Relaxed structures: Cmce Bi2TeO6(010) on I-42m Cu2ZnGeS4(001)

1 cell of Bi2TeO6(010) on 1 of Cu2ZnGeS4(001), with [100] along [100]; the film is strained by −1.9% and −2.1% in the plane and +2.1% along its normal. The learned potential PET-MAD placed the film on the substrate, for up to three pairs of terminations. DFT then relaxed up to 6 Å on each side of the interface, with the rest of the substrate held and the rest of the film rigid, and the same atoms of each slab alone.

The interface (12 Bi, 10 Cu, 5 Ge, 36 O, 20 S, 6 Te and 5 Zn atoms), relaxed in r2SCAN+rVV10:
94
Lattice="5.2623 0 0 0 5.2623 0 0 0 64.8" pbc="T T F"
Cu 2.623 0.004 6.58
S 1.218 1.538 6.838
S 4.032 3.737 6.837
Zn 5.259 0.003 8.17
Ge 2.628 2.635 8.215
S 3.899 1.348 9.568
S 1.359 3.926 9.568
Cu 0.004 2.632 10.845
Cu 2.632 0.003 10.872
S 1.276 1.276 12.165
S 3.986 3.986 12.165
Ge 0 0 13.511
Zn 2.631 2.631 13.511
S 3.986 1.276 14.856
S 1.276 3.986 14.856
Cu 2.631 0 16.156
Cu 0 2.631 16.156
S 1.355 1.355 17.455
S 3.907 3.907 17.455
Zn 0 0 18.801
Ge 2.631 2.631 18.801
S 3.907 1.355 20.146
S 1.355 3.907 20.146
Cu 2.631 0 21.446
Cu 0 2.631 21.446
S 1.276 1.276 22.745
S 3.986 3.986 22.745
Ge 0 0 24.091
Zn 2.631 2.631 24.091
S 3.986 1.276 25.436
S 1.276 3.986 25.436
Cu 2.634 5.259 26.722
Cu 0.002 2.631 26.759
S 1.361 1.327 28.019
S 3.901 3.928 28.023
Zn 5.25 0.007 29.435
Ge 2.644 2.61 29.363
S 4.029 1.533 30.717
S 1.29 3.78 30.702
Cu 2.723 5.234 31.483
O 4.078 4.783 33.13
O 1.542 0.447 33.171
Bi 0.588 4.031 33.894
Bi 3.206 0.927 34.421
O 0.076 0.409 35.445
O 2.66 4.286 35.435
O 4.428 2.645 36.706
O 1.809 2.061 36.769
Te 0.209 1.022 37.247
Te 2.846 3.694 37.245
O 3.835 0.057 37.645
O 1.234 4.684 37.725
O 0.211 1.405 39.088
O 2.985 3.327 39.091
Bi 2.85 1.091 40.149
Bi 0.213 3.617 40.15
O 1.539 2.355 41.42
O 4.167 2.351 41.431
O 1.541 4.984 41.513
O 4.175 4.99 41.499
Bi 0.23 0.988 42.786
Bi 2.872 3.719 42.783
O 2.869 0.661 43.844
O 0.096 4.019 43.834
O 1.829 2.649 45.259
O 4.472 2.054 45.352
Te 2.86 1.04 45.673
Te 0.228 3.673 45.672
O 1.244 0.033 45.997
O 3.887 4.692 46.09
O 2.842 1.405 47.508
O 0.354 3.327 47.51
Bi 0.219 1.091 48.568
Bi 2.844 3.617 48.569
O 4.17 2.355 49.84
O 1.536 2.351 49.851
O 1.544 4.99 49.919
O 4.172 4.984 49.932
Bi 2.861 0.988 51.206
Bi 0.241 3.719 51.203
O 0.238 0.661 52.264
O 2.727 4.019 52.253
O 4.481 2.656 53.62
O 1.869 2.027 53.672
Te 0.244 1.046 54.109
Te 2.862 3.651 54.103
O 3.891 0.024 54.574
O 1.26 4.673 54.631
O 0.357 1.619 55.911
O 3.022 3.088 55.906
Bi 2.584 1.306 57.214
Bi 5.207 3.413 57.223
O 4.26 1.911 58.241
O 1.63 2.801 58.231

The strained slab of Cmce Bi2TeO6(010) alone (12 Bi, 36 O and 6 Te atoms), relaxed in r2SCAN+rVV10:
54
Lattice="5.2623 0 0 0 5.2623 0 0 0 38.4" pbc="T T F"
O 1.475 0.175 6.651
O 4.102 4.547 6.661
Bi 0.534 3.93 7.648
Bi 3.157 0.783 7.667
O 0.1 0.457 8.986
O 2.696 4.261 8.987
O 1.813 2.071 10.327
O 4.443 2.659 10.263
Te 0.211 1.033 10.776
Te 2.855 3.698 10.78
O 3.86 0.047 11.205
O 1.25 4.699 11.261
O 0.22 1.409 12.616
O 2.993 3.331 12.619
Bi 2.858 1.094 13.677
Bi 0.221 3.621 13.678
O 1.547 2.359 14.948
O 4.175 2.354 14.959
O 1.549 4.988 15.041
O 4.183 4.994 15.028
Bi 0.238 0.992 16.315
Bi 2.881 3.723 16.311
O 2.878 0.665 17.372
O 0.104 4.023 17.362
O 1.837 2.652 18.787
O 4.48 2.058 18.88
Te 2.868 1.044 19.201
Te 0.236 3.677 19.2
O 1.253 0.037 19.525
O 3.896 4.696 19.618
O 2.851 1.409 21.036
O 0.362 3.331 21.038
Bi 0.227 1.094 22.096
Bi 2.852 3.621 22.097
O 1.544 2.354 23.379
O 4.178 2.359 23.368
O 1.552 4.994 23.447
O 4.181 4.988 23.46
Bi 2.869 0.992 24.734
Bi 0.25 3.723 24.731
O 0.247 0.665 25.792
O 2.735 4.023 25.781
O 4.49 2.66 27.148
O 1.877 2.031 27.2
Te 0.253 1.05 27.637
Te 2.871 3.655 27.631
O 3.899 0.028 28.102
O 1.268 4.677 28.159
O 0.365 1.622 29.439
O 3.031 3.092 29.434
Bi 2.593 1.309 30.742
Bi 5.215 3.417 30.751
O 4.269 1.914 31.769
O 1.638 2.804 31.759
